Relaxed structures from a DFT study of gaseous BiF5; name: bismuth pentafluoride

They can include metastable forms and fragments. An ion may have rearranged or come apart. Learned potentials proposed many of the starting structures.

The neutral form of BiF5 (1 Bi and 5 F atoms, singlet), relaxed in ωB97X-D3(BJ):
6
pbc="F F F"
Bi 0 0 0
F 1.275 1.48 -0.068
F 1.09 -0.879 1.357
F -1.276 -1.48 0.068
F 0.32 -0.359 -1.889
F -1.409 1.239 0.533

The cation of BiF5 (1 Bi and 5 F atoms, charge +1, doublet), relaxed in ωB97X-D3(BJ):
6
pbc="F F F"
Bi -0.002 0.074 -0.386
F 1.692 0.729 0.226
F 0.013 -0.428 2.256
F -0.092 -1.837 -0.294
F -0.106 0.531 -2.244
F -1.505 0.93 0.442

The anion of BiF5 (1 Bi and 5 F atoms, charge -1, doublet), relaxed in ωB97X-D3(BJ):
6
pbc="F F F"
Bi 0 0 0.003
F 1.366 1.58 -0.068
F 1.132 -0.911 1.481
F -1.363 -1.584 0.072
F 0.374 -0.41 -1.992
F -1.51 1.325 0.505
